Relaxed structures from a DFT study of the etch step (*O)3Si(CH3) + H2O(g) → (*O)2Si(CH3)(OH) + *OH (H2O breaking the Si-O back bond) on amorphous SiO2 with 4.1 Si-CH3 per nm²

They can include metastable forms, forms that only their symmetry keeps from distorting, and reference structures, such as a clean host or a free molecule. Many lattices were held, and may come from another functional. Learned potentials proposed many of the starting structures, and made any amorphous part.

A slab (6 C, 26 H, 55 O and 29 Si atoms), relaxed in r2SCAN+rVV10 with the first 34 atoms held:
116
Lattice="12.0481 0 0 -0.1842 12.0409 0 0 0 25" pbc="T T F"
H 6.495 8.504 6
H 1.397 2.37 6.221
H 5.891 4.253 6.189
H 11.44 11.547 6.235
O 0.269 11.591 6.618
O 0.771 2.226 6.933
O 8.161 3.645 7.092
H 10.633 4.226 7.212
Si 6.606 3.958 7.436
Si 6.571 8.685 7.449
Si 0.771 0.764 7.654
O 7.192 10.182 7.744
H 2.94 4.14 7.884
Si 9.444 3.98 8.027
O 5.941 2.668 8.148
O 7.549 7.546 8.092
O 5.076 8.57 8.086
O 2.237 0.405 8.21
O 6.488 5.182 8.481
O 9.145 0.083 8.704
O 11.695 0.874 8.784
O 9.067 5.368 8.81
O 3.884 10.753 8.875
O 9.703 2.679 8.951
Si 7.654 6.183 8.968
Si 7.948 10.878 9.001
Si 3.326 0.06 9.347
Si 10.2 1.178 9.301
Si 4.285 9.267 9.312
O 8.806 9.659 9.647
O 2.968 8.441 9.835
O 6.863 11.426 10.101
O 5.329 9.28 10.562
O 2.308 11.819 10.685
Si 2.988 4.302 9.338
O 2.931 5.893 9.513
O 4.464 1.172 9.66
Si 5.353 2.525 9.665
O 4.369 3.76 9.982
O 1.785 3.582 10.16
O 7.276 6.5 10.494
Si 2.811 7.04 10.616
O 6.511 2.629 10.812
O 10.363 1.108 10.905
Si 9.235 9.463 11.209
O 1.377 6.817 11.38
O 10.731 9.966 11.516
O 11.7 3.337 11.58
O 4.119 7.04 11.596
Si 1.274 3.34 11.681
O 9.011 7.953 11.724
Si 7.127 11.457 11.71
O 9.015 3.158 11.814
Si 10.447 2.372 11.926
Si 7.651 7.088 11.944
Si 4.965 8.41 11.913
Si 7.573 2.416 12.021
Si 2.05 0.297 12.149
O 7.932 0.85 12.061
O 8.241 10.372 12.085
O 1.888 1.924 12.223
O 6.402 7.985 12.524
O 0.448 11.665 12.481
O 1.722 4.591 12.66
O 5.922 11.196 12.75
O 3.957 9.294 12.809
Si 1.247 6.152 12.875
Si 11.436 10.524 12.867
O 7.922 5.893 12.962
O 2.941 11.772 13.226
O 10.758 1.823 13.404
O 7.053 2.745 13.528
O 0.104 9.214 13.508
O 2.089 7.276 13.731
O 11.941 6.095 13.819
Si 3.452 10.38 13.899
O 10.377 11.247 13.88
H 8.995 3.556 14.295
H 10.071 4.884 14.397
Si 1.269 8.538 14.417
Si 6.057 11.189 14.412
Si 10.326 0.713 14.507
H 5.604 4.557 14.485
Si 7.816 5.705 14.593
H 5.506 6.313 14.679
H 8.381 10.381 14.657
O 2.279 9.717 14.789
O 6.216 0.686 14.89
O 8.776 1.06 14.864
Si 7.334 1.841 14.894
C 9.182 4.456 14.867
O 4.634 10.629 14.943
C 6.037 5.411 15.007
H 7.197 9.116 14.958
C 7.408 10.178 15.099
O 8.168 7.098 15.378
Si 0.033 6.338 15.481
H 9.095 7.237 15.622
H 2.102 5.032 15.727
O 0.591 7.856 15.713
H 0.379 0.762 15.768
H 9.408 4.138 15.889
C 11.367 0.887 16.011
H 0.679 4.021 15.967
H 5.866 5.31 16.08
C 1.103 5.009 16.172
H 7.465 10.36 16.177
O 10.662 6.447 16.279
H 11.235 1.871 16.469
C 7.038 2.695 16.499
H 10.198 5.627 16.463
H 5.968 2.896 16.583
H 7.576 3.612 16.713
H 11.107 0.13 16.756
H 7.287 1.96 17.273
H 1.212 5.122 17.254

A slab (6 C, 26 H, 55 O and 29 Si atoms), relaxed in r2SCAN+rVV10 with the first 34 atoms held:
116
Lattice="12.0481 0 0 -0.1842 12.0409 0 0 0 25" pbc="T T F"
H 6.495 8.504 6
H 1.397 2.37 6.221
H 5.891 4.253 6.189
H 11.44 11.547 6.235
O 0.269 11.591 6.618
O 0.771 2.226 6.933
O 8.161 3.645 7.092
H 10.633 4.226 7.212
Si 6.606 3.958 7.436
Si 6.571 8.685 7.449
Si 0.771 0.764 7.654
O 7.192 10.182 7.744
H 2.94 4.14 7.884
Si 9.444 3.98 8.027
O 5.941 2.668 8.148
O 7.549 7.546 8.092
O 5.076 8.57 8.086
O 2.237 0.405 8.21
O 6.488 5.182 8.481
O 9.145 0.083 8.704
O 11.695 0.874 8.784
O 9.067 5.368 8.81
O 3.884 10.753 8.875
O 9.703 2.679 8.951
Si 7.654 6.183 8.968
Si 7.948 10.878 9.001
Si 3.326 0.06 9.347
Si 10.2 1.178 9.301
Si 4.285 9.267 9.312
O 8.806 9.659 9.647
O 2.968 8.441 9.835
O 6.863 11.426 10.101
O 5.329 9.28 10.562
O 2.308 11.819 10.685
Si 3.026 4.332 9.319
O 3.14 5.926 9.418
O 4.477 1.15 9.652
Si 5.348 2.509 9.658
O 4.363 3.726 9.996
O 1.776 3.685 10.121
O 7.375 6.456 10.542
Si 2.907 7.003 10.583
O 6.515 2.607 10.785
O 10.301 1.086 10.908
H 11.475 6.81 11.054
Si 9.213 9.539 11.21
O 1.499 6.68 11.255
O 11.673 3.276 11.434
O 10.673 10.137 11.47
Si 1.241 3.37 11.622
O 4.2 7.03 11.583
O 9.091 8.002 11.698
Si 7.083 11.482 11.716
O 8.982 3.184 11.768
Si 10.411 2.387 11.884
O 11.355 6.375 11.911
Si 4.999 8.407 11.921
Si 7.553 2.432 12.008
Si 7.733 7.114 11.972
Si 2.02 0.342 12.123
O 7.909 0.861 12.097
O 1.927 1.973 12.147
O 8.156 10.351 12.1
H 10.549 6.71 12.345
O 0.357 11.843 12.442
O 6.458 7.976 12.516
O 1.54 4.597 12.636
O 5.853 11.257 12.734
Si 0.939 6.142 12.795
Si 11.329 10.725 12.838
O 4 9.259 12.86
O 8.217 6.077 13.097
O 2.844 11.72 13.21
O 10.697 1.936 13.396
O 7.004 2.817 13.488
O 1.711 7.42 13.529
O -0.053 9.422 13.494
O 10.244 11.411 13.836
Si 3.377 10.341 13.9
O -0.022 5.814 14.154
H 8.854 3.608 14.336
Si 1.045 8.623 14.375
Si 5.959 11.259 14.399
Si 10.24 0.858 14.517
H 10.428 4.308 14.513
H 7.201 9.206 14.633
Si 8.662 5.988 14.691
O 2.198 9.668 14.776
H 8.31 10.554 14.805
O 6.153 0.753 14.881
O 8.696 1.189 14.908
Si 7.24 1.942 14.878
C 9.416 4.322 14.92
O 4.544 10.691 14.942
O 9.875 7.06 15.012
C 7.31 10.207 15.055
Si 11.417 6.631 15.422
H 6.349 5.697 15.453
H 6.831 7.391 15.547
O 0.244 8.007 15.636
H 0.306 0.834 15.746
C 7.173 6.367 15.713
C 11.303 0.988 16.006
H 9.462 3.992 15.958
H 7.214 10.137 16.142
H 5.807 3.213 16.345
C 6.857 2.906 16.394
H 11.208 1.974 16.468
H 7.461 3.787 16.585
H 11.028 0.235 16.75
H 11.669 4.609 16.808
H 7.379 6.259 16.782
C 11.511 5.672 16.999
H 6.953 2.228 17.248
H 10.608 5.779 17.606
H 0.306 6.037 17.59

A slab (6 C, 26 H, 55 O and 29 Si atoms), relaxed in r2SCAN+rVV10 with the first 34 atoms held:
116
Lattice="12.0481 0 0 -0.1842 12.0409 0 0 0 25" pbc="T T F"
H 6.495 8.504 6
H 1.397 2.37 6.221
H 5.891 4.253 6.189
H 11.44 11.547 6.235
O 0.269 11.591 6.618
O 0.771 2.226 6.933
O 8.161 3.645 7.092
H 10.633 4.226 7.212
Si 6.606 3.958 7.436
Si 6.571 8.685 7.449
Si 0.771 0.764 7.654
O 7.192 10.182 7.744
H 2.94 4.14 7.884
Si 9.444 3.98 8.027
O 5.941 2.668 8.148
O 7.549 7.546 8.092
O 5.076 8.57 8.086
O 2.237 0.405 8.21
O 6.488 5.182 8.481
O 9.145 0.083 8.704
O 11.695 0.874 8.784
O 9.067 5.368 8.81
O 3.884 10.753 8.875
O 9.703 2.679 8.951
Si 7.654 6.183 8.968
Si 7.948 10.878 9.001
Si 3.326 0.06 9.347
Si 10.2 1.178 9.301
Si 4.285 9.267 9.312
O 8.806 9.659 9.647
O 2.968 8.441 9.835
O 6.863 11.426 10.101
O 5.329 9.28 10.562
O 2.308 11.819 10.685
Si 2.984 4.303 9.339
O 2.957 5.894 9.501
O 4.469 1.166 9.659
Si 5.351 2.523 9.667
O 4.367 3.755 9.98
O 1.782 3.598 10.169
H 10.341 5.667 10.203
O 7.367 6.452 10.534
Si 2.866 7.037 10.611
O 11.072 5.992 10.742
O 6.511 2.631 10.815
O 10.306 1.058 10.9
Si 9.237 9.501 11.201
H 10.661 6.645 11.321
O 1.48 6.889 11.414
O 10.721 10.045 11.438
O 11.714 3.198 11.572
O 4.196 7.018 11.559
Si 1.272 3.327 11.686
O 9.063 7.985 11.723
Si 7.1 11.449 11.713
O 9.016 3.13 11.815
Si 10.432 2.302 11.937
Si 4.994 8.397 11.915
Si 7.565 2.407 12.029
Si 7.718 7.097 11.975
Si 2.038 0.318 12.138
O 7.9 0.837 12.078
O 8.216 10.363 12.092
O 1.989 1.952 12.23
O 0.353 11.846 12.38
O 6.444 7.974 12.514
O 1.618 4.595 12.676
O 5.885 11.189 12.745
Si 1.157 6.162 12.827
Si 11.471 10.595 12.762
O 3.969 9.225 12.854
O 8.097 6.003 13.077
O 0.331 9.334 13.209
O 2.816 11.655 13.244
O 10.714 1.747 13.414
O 7.056 2.732 13.542
O 11.711 6.238 13.483
O 1.944 7.172 13.868
Si 3.388 10.294 13.934
O 10.413 11.172 13.869
H 10.413 4.321 14.165
H 8.939 3.439 14.299
Si 1.163 8.539 14.355
Si 5.998 11.179 14.409
Si 10.307 0.628 14.512
Si 8.583 5.836 14.639
H 8.32 10.32 14.685
C 9.497 4.239 14.755
H 7.092 9.067 14.792
O 6.194 0.67 14.91
O 8.744 0.944 14.853
Si 7.342 1.799 14.89
O 2.266 9.586 14.87
O 4.574 10.635 14.95
Si 11.326 6.667 15.048
O 9.726 6.958 15.046
C 7.326 10.098 15.066
H 6.306 5.381 15.435
O 0.054 8.066 15.432
H 6.711 7.091 15.581
C 7.101 6.077 15.712
H 0.341 0.675 15.795
H 9.767 3.96 15.774
H -0.036 4.406 15.859
C 11.327 0.795 16.03
H 7.336 10.166 16.158
C 11.962 5.418 16.26
H 11.189 1.773 16.497
C 7.133 2.732 16.459
H 6.115 3.128 16.508
H 7.828 3.548 16.634
H 0.924 5.719 16.551
H 11.061 0.027 16.762
H 7.327 5.943 16.773
H 11.355 5.396 17.17
H 7.238 2.01 17.274

A slab (6 C, 26 H, 55 O and 29 Si atoms), relaxed in r2SCAN+rVV10 with the first 34 atoms held:
116
Lattice="12.0481 0 0 -0.1842 12.0409 0 0 0 25" pbc="T T F"
H 6.495 8.504 6
H 1.397 2.37 6.221
H 5.891 4.253 6.189
H 11.44 11.547 6.235
O 0.269 11.591 6.618
O 0.771 2.226 6.933
O 8.161 3.645 7.092
H 10.633 4.226 7.212
Si 6.606 3.958 7.436
Si 6.571 8.685 7.449
Si 0.771 0.764 7.654
O 7.192 10.182 7.744
H 2.94 4.14 7.884
Si 9.444 3.98 8.027
O 5.941 2.668 8.148
O 7.549 7.546 8.092
O 5.076 8.57 8.086
O 2.237 0.405 8.21
O 6.488 5.182 8.481
O 9.145 0.083 8.704
O 11.695 0.874 8.784
O 9.067 5.368 8.81
O 3.884 10.753 8.875
O 9.703 2.679 8.951
Si 7.654 6.183 8.968
Si 7.948 10.878 9.001
Si 3.326 0.06 9.347
Si 10.2 1.178 9.301
Si 4.285 9.267 9.312
O 8.806 9.659 9.647
O 2.968 8.441 9.835
O 6.863 11.426 10.101
O 5.329 9.28 10.562
O 2.308 11.819 10.685
Si 2.995 4.302 9.335
O 2.983 5.897 9.477
O 4.469 1.165 9.659
Si 5.356 2.519 9.667
O 4.366 3.746 9.987
O 1.777 3.623 10.169
O 7.333 6.454 10.529
Si 2.851 7.029 10.592
O 6.516 2.627 10.811
O 10.334 1.083 10.902
Si 9.224 9.489 11.204
O 1.421 6.818 11.337
O 10.704 10.051 11.437
O 11.709 3.269 11.589
O 4.149 7.026 11.579
Si 1.28 3.334 11.688
O 9.048 7.976 11.715
Si 7.103 11.455 11.712
O 9.019 3.14 11.825
Si 10.441 2.327 11.941
Si 4.982 8.396 11.915
Si 7.571 2.408 12.026
Si 7.708 7.091 11.963
Si 2.03 0.317 12.134
O 7.919 0.84 12.065
O 8.202 10.354 12.095
O 1.976 1.952 12.218
O 0.346 11.849 12.366
O 6.425 7.96 12.514
O 1.662 4.593 12.678
O 5.881 11.216 12.744
Si 1.177 6.153 12.803
O 3.967 9.244 12.846
Si 11.451 10.612 12.755
O 8.073 6 13.077
O 0.312 9.349 13.207
O 2.806 11.667 13.247
O 10.737 1.769 13.416
O 11.728 6.2 13.445
O 7.045 2.732 13.533
O 1.959 7.2 13.795
Si 3.389 10.308 13.93
O 10.403 11.198 13.861
H 10.397 4.316 14.181
H 8.905 3.47 14.297
Si 1.171 8.548 14.319
Si 5.995 11.195 14.407
Si 10.312 0.652 14.519
Si 8.575 5.859 14.631
H 7.115 9.085 14.712
H 8.318 10.376 14.706
O 8.746 0.976 14.836
C 9.475 4.256 14.763
O 6.196 0.678 14.922
Si 7.338 1.815 14.891
O 2.266 9.587 14.859
O 4.571 10.649 14.948
Si 11.337 6.632 15.006
O 9.747 6.977 15.001
C 7.322 10.104 15.049
O 0.083 8.025 15.402
H 6.321 5.441 15.497
H 6.73 7.153 15.586
C 7.124 6.143 15.734
H 0.327 0.675 15.837
H 9.73 3.968 15.782
H -0.058 4.373 15.851
C 11.309 0.806 16.048
H 7.301 10.126 16.144
C 11.952 5.392 16.234
H 9.488 9.083 16.256
H 11.171 1.783 16.52
C 7.115 2.756 16.452
H 6.094 3.145 16.49
H 0.917 5.685 16.523
H 7.802 3.577 16.632
H 10.928 9.248 16.647
H 11.006 0.029 16.756
H 7.377 6.037 16.792
O 10.046 9.561 16.881
H 11.344 5.396 17.143
H 7.216 2.037 17.272

A slab (6 C, 26 H, 55 O and 29 Si atoms), relaxed in r2SCAN+rVV10 with the first 34 atoms held:
116
Lattice="12.0481 0 0 -0.1842 12.0409 0 0 0 25" pbc="T T F"
H 6.495 8.504 6
H 1.397 2.37 6.221
H 5.891 4.253 6.189
H 11.44 11.547 6.235
O 0.269 11.591 6.618
O 0.771 2.226 6.933
O 8.161 3.645 7.092
H 10.633 4.226 7.212
Si 6.606 3.958 7.436
Si 6.571 8.685 7.449
Si 0.771 0.764 7.654
O 7.192 10.182 7.744
H 2.94 4.14 7.884
Si 9.444 3.98 8.027
O 5.941 2.668 8.148
O 7.549 7.546 8.092
O 5.076 8.57 8.086
O 2.237 0.405 8.21
O 6.488 5.182 8.481
O 9.145 0.083 8.704
O 11.695 0.874 8.784
O 9.067 5.368 8.81
O 3.884 10.753 8.875
O 9.703 2.679 8.951
Si 7.654 6.183 8.968
Si 7.948 10.878 9.001
Si 3.326 0.06 9.347
Si 10.2 1.178 9.301
Si 4.285 9.267 9.312
O 8.806 9.659 9.647
O 2.968 8.441 9.835
O 6.863 11.426 10.101
O 5.329 9.28 10.562
O 2.308 11.819 10.685
Si 3.03 4.296 9.337
O 3.057 5.889 9.504
O 4.479 1.161 9.664
Si 5.382 2.508 9.683
O 4.394 3.738 10
O 1.814 3.599 10.157
O 7.268 6.488 10.503
Si 2.883 7.033 10.6
O 10.344 1.071 10.898
O 6.52 2.63 10.863
Si 9.167 9.394 11.223
O 1.446 6.799 11.315
O 11.715 3.279 11.53
O 10.693 9.788 11.505
O 4.155 7.082 11.627
Si 1.279 3.309 11.66
Si 7.12 11.467 11.713
O 9.065 3.169 11.751
O 8.915 7.885 11.828
Si 10.463 2.335 11.909
Si 7.641 2.426 12.037
Si 7.47 7.094 11.981
Si 4.929 8.499 11.95
Si 1.949 0.271 12.117
O 7.953 0.849 12.057
O 8.233 10.373 12.087
O 1.89 1.902 12.216
O 0.28 11.721 12.223
O 6.432 8.244 12.451
O 1.677 4.556 12.656
Si 11.468 10.471 12.748
O 5.891 11.264 12.744
Si 1.185 6.112 12.765
O 3.874 9.36 12.811
H 4.948 4.102 12.953
O 7.243 5.954 13.096
O 11.713 6.179 13.316
O 0.362 9.271 13.293
O 2.628 11.654 13.321
O 10.751 1.775 13.387
O 7.323 2.761 13.599
H 9.534 7.708 13.572
O 2.015 7.105 13.782
O 10.462 11.124 13.848
C 4.956 4.374 14.013
Si 3.316 10.334 13.98
H 4.132 6.927 14.215
H 3.935 4.669 14.28
Si 6.094 5.818 14.323
O 5.061 7.117 14.403
Si 1.211 8.423 14.39
Si 5.975 11.254 14.411
Si 10.424 0.595 14.464
O 9.7 7.453 14.493
H 5.19 3.474 14.579
H 8.215 10.203 14.657
O 8.868 0.827 14.85
Si 11.098 6.693 14.774
O 6.295 0.747 14.918
Si 7.541 1.778 14.911
H 6.872 9.072 14.897
O 2.305 9.474 14.933
O 4.507 10.803 14.932
C 7.221 10.091 15.085
H 10.307 4.487 15.405
O 0.144 7.767 15.415
H 0.528 0.676 15.625
C 11.528 0.8 15.917
H 7.958 5.286 15.868
C 10.887 5.267 15.909
C 7.076 5.923 15.882
H 7.425 6.957 15.969
H 11.855 4.845 16.193
H 7.289 10.23 16.169
H 11.418 1.794 16.359
C 7.572 2.688 16.502
H 8.459 3.313 16.618
H 11.308 0.056 16.687
H 6.69 3.31 16.655
H 10.359 5.557 16.821
H 6.475 5.693 16.765
H 7.593 1.931 17.292

A slab (6 C, 26 H, 55 O and 29 Si atoms), relaxed in r2SCAN+rVV10 with the first 34 atoms held:
116
Lattice="12.0481 0 0 -0.1842 12.0409 0 0 0 25" pbc="T T F"
H 6.495 8.504 6
H 1.397 2.37 6.221
H 5.891 4.253 6.189
H 11.44 11.547 6.235
O 0.269 11.591 6.618
O 0.771 2.226 6.933
O 8.161 3.645 7.092
H 10.633 4.226 7.212
Si 6.606 3.958 7.436
Si 6.571 8.685 7.449
Si 0.771 0.764 7.654
O 7.192 10.182 7.744
H 2.94 4.14 7.884
Si 9.444 3.98 8.027
O 5.941 2.668 8.148
O 7.549 7.546 8.092
O 5.076 8.57 8.086
O 2.237 0.405 8.21
O 6.488 5.182 8.481
O 9.145 0.083 8.704
O 11.695 0.874 8.784
O 9.067 5.368 8.81
O 3.884 10.753 8.875
O 9.703 2.679 8.951
Si 7.654 6.183 8.968
Si 7.948 10.878 9.001
Si 3.326 0.06 9.347
Si 10.2 1.178 9.301
Si 4.285 9.267 9.312
O 8.806 9.659 9.647
O 2.968 8.441 9.835
O 6.863 11.426 10.101
O 5.329 9.28 10.562
O 2.308 11.819 10.685
Si 3.034 4.295 9.337
O 3.063 5.889 9.502
O 4.48 1.159 9.664
Si 5.384 2.505 9.684
O 4.398 3.737 10.002
O 1.817 3.598 10.157
O 7.266 6.44 10.523
Si 2.885 7.031 10.599
O 10.343 1.066 10.898
O 6.523 2.623 10.866
Si 9.191 9.401 11.214
O 1.447 6.795 11.31
O 11.725 3.263 11.536
O 10.71 9.839 11.472
O 4.156 7.076 11.629
O 9.067 3.161 11.75
Si 1.29 3.304 11.662
O 8.953 7.885 11.748
Si 7.125 11.45 11.713
Si 10.466 2.327 11.912
Si 4.938 8.492 11.943
Si 7.646 2.413 12.037
Si 7.531 7.122 11.964
Si 1.963 0.273 12.122
O 7.949 0.836 12.067
O 8.241 10.362 12.086
O 1.918 1.905 12.22
O 0.287 11.749 12.246
O 6.441 8.225 12.431
O 1.68 4.554 12.656
Si 11.47 10.486 12.737
O 5.893 11.237 12.74
H 5.122 4.195 12.829
Si 1.173 6.107 12.755
O 3.884 9.334 12.823
O 7.411 6.064 13.198
O 11.697 6.165 13.296
O 0.367 9.283 13.265
O 2.645 11.641 13.316
O 10.739 1.775 13.395
O 7.336 2.755 13.602
O 1.989 7.099 13.785
O 10.462 11.123 13.847
C 5.037 4.452 13.889
Si 3.314 10.315 13.982
H 4.002 4.766 14.06
H 8.964 6.775 14.244
H 4.214 6.98 14.243
Si 6.165 5.861 14.341
Si 1.182 8.423 14.373
Si 5.973 11.234 14.406
Si 10.422 0.589 14.469
H 5.199 3.539 14.46
O 5.139 7.158 14.46
H 8.211 10.169 14.629
O 9.671 7.294 14.655
Si 11.126 6.606 14.795
O 6.288 0.733 14.897
O 8.867 0.815 14.863
Si 7.536 1.761 14.909
H 6.861 9.063 14.935
O 2.287 9.462 14.928
O 4.507 10.778 14.936
C 7.227 10.082 15.086
H 10.51 4.335 15.421
O 0.087 7.781 15.383
H 0.528 0.674 15.624
C 11.53 0.795 15.919
C 11.127 5.117 15.879
H 0.088 4.711 16
H 7.963 5.264 15.97
C 7.069 5.886 15.953
H 7.38 6.92 16.134
H 7.323 10.25 16.163
H 11.419 1.787 16.364
C 7.542 2.657 16.509
H 8.428 3.279 16.649
H 11.313 0.048 16.687
H 6.656 3.274 16.657
H 6.418 5.592 16.78
H 10.724 5.342 16.869
H 7.552 1.889 17.289

A slab (6 C, 26 H, 55 O and 29 Si atoms), relaxed in r2SCAN+rVV10 with the first 34 atoms held:
116
Lattice="12.0481 0 0 -0.1842 12.0409 0 0 0 25" pbc="T T F"
H 6.495 8.504 6
H 1.397 2.37 6.221
H 5.891 4.253 6.189
H 11.44 11.547 6.235
O 0.269 11.591 6.618
O 0.771 2.226 6.933
O 8.161 3.645 7.092
H 10.633 4.226 7.212
Si 6.606 3.958 7.436
Si 6.571 8.685 7.449
Si 0.771 0.764 7.654
O 7.192 10.182 7.744
H 2.94 4.14 7.884
Si 9.444 3.98 8.027
O 5.941 2.668 8.148
O 7.549 7.546 8.092
O 5.076 8.57 8.086
O 2.237 0.405 8.21
O 6.488 5.182 8.481
O 9.145 0.083 8.704
O 11.695 0.874 8.784
O 9.067 5.368 8.81
O 3.884 10.753 8.875
O 9.703 2.679 8.951
Si 7.654 6.183 8.968
Si 7.948 10.878 9.001
Si 3.326 0.06 9.347
Si 10.2 1.178 9.301
Si 4.285 9.267 9.312
O 8.806 9.659 9.647
O 2.968 8.441 9.835
O 6.863 11.426 10.101
O 5.329 9.28 10.562
O 2.308 11.819 10.685
Si 3.029 4.297 9.333
O 3.051 5.892 9.482
O 4.478 1.162 9.664
Si 5.379 2.511 9.684
O 4.396 3.744 9.997
O 1.816 3.597 10.154
O 7.283 6.475 10.511
Si 2.873 7.025 10.589
O 10.333 1.071 10.9
O 6.516 2.627 10.867
Si 9.177 9.416 11.222
O 1.43 6.786 11.289
O 11.715 3.272 11.514
O 10.694 9.843 11.502
O 4.149 7.059 11.61
Si 1.281 3.312 11.659
Si 7.115 11.465 11.711
O 9.053 3.166 11.765
O 8.935 7.906 11.816
Si 10.459 2.341 11.907
Si 4.917 8.471 11.932
Si 7.628 2.426 12.05
Si 7.507 7.096 11.978
Si 1.972 0.277 12.125
O 7.935 0.847 12.08
O 8.223 10.371 12.093
O 1.906 1.909 12.216
O 0.302 11.737 12.269
O 6.415 8.201 12.446
O 1.665 4.56 12.652
O 5.881 11.241 12.731
Si 1.171 6.119 12.752
O 3.873 9.332 12.802
Si 11.46 10.498 12.768
H 5.062 4.267 12.968
O 7.388 5.992 13.14
O 11.694 6.174 13.305
O 0.32 9.28 13.317
O 2.679 11.658 13.313
O 10.756 1.798 13.389
O 7.289 2.765 13.611
H 9.55 7.701 13.578
O 1.984 7.129 13.745
O 10.442 11.16 13.854
C 5.013 4.571 14.018
Si 3.322 10.311 13.967
H 4.031 5.019 14.19
Si 6.284 5.864 14.409
Si 1.201 8.421 14.386
Si 5.982 11.226 14.389
Si 10.425 0.632 14.475
O 9.716 7.473 14.505
H 7.232 9.128 14.547
H 5.088 3.667 14.623
O 5.309 7.187 14.628
Si 11.107 6.687 14.773
O 6.29 0.711 14.899
O 8.875 0.884 14.876
Si 7.509 1.778 14.92
O 2.288 9.487 14.921
H 8.287 10.465 14.907
O 4.539 10.718 14.927
H 5.712 7.955 15.043
C 7.274 10.096 15.052
H 10.352 4.457 15.399
O 0.151 7.755 15.425
H 0.533 0.676 15.629
H 8.151 5.073 15.837
C 11.537 0.82 15.923
C 10.916 5.25 15.9
C 7.334 5.784 15.928
H 7.788 6.773 16.052
H 7.108 9.949 16.124
H 11.898 4.851 16.168
H 11.446 1.815 16.366
C 7.452 2.621 16.548
H 11.304 0.079 16.693
H 6.573 3.253 16.673
H 8.342 3.21 16.772
H 10.395 5.522 16.821
H 6.754 5.554 16.825
H 7.393 1.815 17.286

A slab (6 C, 26 H, 55 O and 29 Si atoms), relaxed in r2SCAN+rVV10 with the first 34 atoms held:
116
Lattice="12.0481 0 0 -0.1842 12.0409 0 0 0 25" pbc="T T F"
H 6.495 8.504 6
H 1.397 2.37 6.221
H 5.891 4.253 6.189
H 11.44 11.547 6.236
O 0.269 11.59 6.618
O 0.771 2.226 6.933
O 8.161 3.645 7.092
H 10.634 4.226 7.212
Si 6.606 3.958 7.436
Si 6.571 8.685 7.449
Si 0.771 0.764 7.654
O 7.192 10.182 7.744
H 2.94 4.14 7.884
Si 9.444 3.98 8.027
O 5.941 2.668 8.148
O 7.549 7.546 8.092
O 5.076 8.57 8.086
O 2.237 0.405 8.21
O 6.488 5.182 8.481
O 9.145 0.083 8.704
O 11.695 0.874 8.784
O 9.067 5.368 8.81
O 3.884 10.753 8.875
O 9.703 2.679 8.951
Si 7.654 6.183 8.968
Si 7.948 10.878 9
Si 3.326 0.06 9.346
Si 10.2 1.178 9.301
Si 4.285 9.267 9.312
O 8.806 9.659 9.647
O 2.968 8.441 9.835
O 6.863 11.426 10.101
O 5.329 9.28 10.562
O 2.308 11.819 10.685
Si 2.972 4.277 9.338
O 2.858 5.864 9.524
O 4.457 1.175 9.655
Si 5.344 2.528 9.663
O 4.372 3.772 9.972
O 1.799 3.507 10.153
O 7.387 6.433 10.548
Si 2.915 7.031 10.608
O 6.486 2.615 10.821
O 10.254 1.032 10.904
Si 9.199 9.511 11.205
O 11.673 3.14 11.449
O 1.585 6.997 11.496
O 4.296 6.958 11.467
O 10.651 10.119 11.459
Si 1.222 3.256 11.65
O 9.117 7.976 11.691
Si 7.051 11.449 11.719
O 8.975 3.138 11.782
Si 10.379 2.308 11.904
Si 5.052 8.344 11.886
Si 7.538 2.414 12.037
Si 7.78 7.076 11.977
Si 1.981 0.251 12.142
O 7.849 0.833 12.129
O 8.132 10.322 12.097
H 10.763 6.748 12.153
O 1.919 1.892 12.252
O 11.306 5.957 12.281
O 0.303 11.784 12.427
O 6.496 7.948 12.505
O 1.458 4.576 12.602
Si 0.832 6.096 12.608
O 5.791 11.208 12.708
O 3.997 9.099 12.845
Si 11.317 10.63 12.837
O 8.221 6.066 13.136
O 2.719 11.498 13.216
O 10.653 1.832 13.412
O -0.059 9.288 13.426
O 7.049 2.804 13.54
Si 3.295 10.127 13.885
O 10.263 11.284 13.893
O 1.076 6.913 14.001
Si 5.846 11.217 14.374
Si 10.219 0.745 14.534
H 9.291 3.679 14.508
H 10.733 4.677 14.478
Si 0.809 8.444 14.498
Si 8.74 6.067 14.703
H 7.012 9.131 14.744
O 2.181 9.281 14.698
H 8.179 10.445 14.718
O 6.086 0.719 14.852
O 8.666 1.047 14.904
Si 7.24 1.857 14.885
O 4.434 10.614 14.911
C 9.76 4.549 14.962
O 9.711 7.377 15
C 7.183 10.165 15.053
H 6.484 5.457 15.486
H 6.771 7.189 15.65
H 0.276 0.767 15.779
C 7.23 6.204 15.77
O -0.008 8.361 15.883
C 11.27 0.918 16.03
H 9.92 4.356 16.026
H 7.144 10.208 16.145
Si 10.553 7.836 16.331
C 7.032 2.815 16.433
H 11.164 1.915 16.464
H 6.049 3.292 16.464
H 7.792 3.58 16.582
H 9.532 10.037 16.64
H 11 0.184 16.794
H 7.465 6.07 16.83
H 11.505 5.998 17.197
H 7.084 2.113 17.271
O 10.742 6.562 17.346
C 9.695 9.161 17.269
H 8.725 8.823 17.641
H 10.305 9.456 18.126
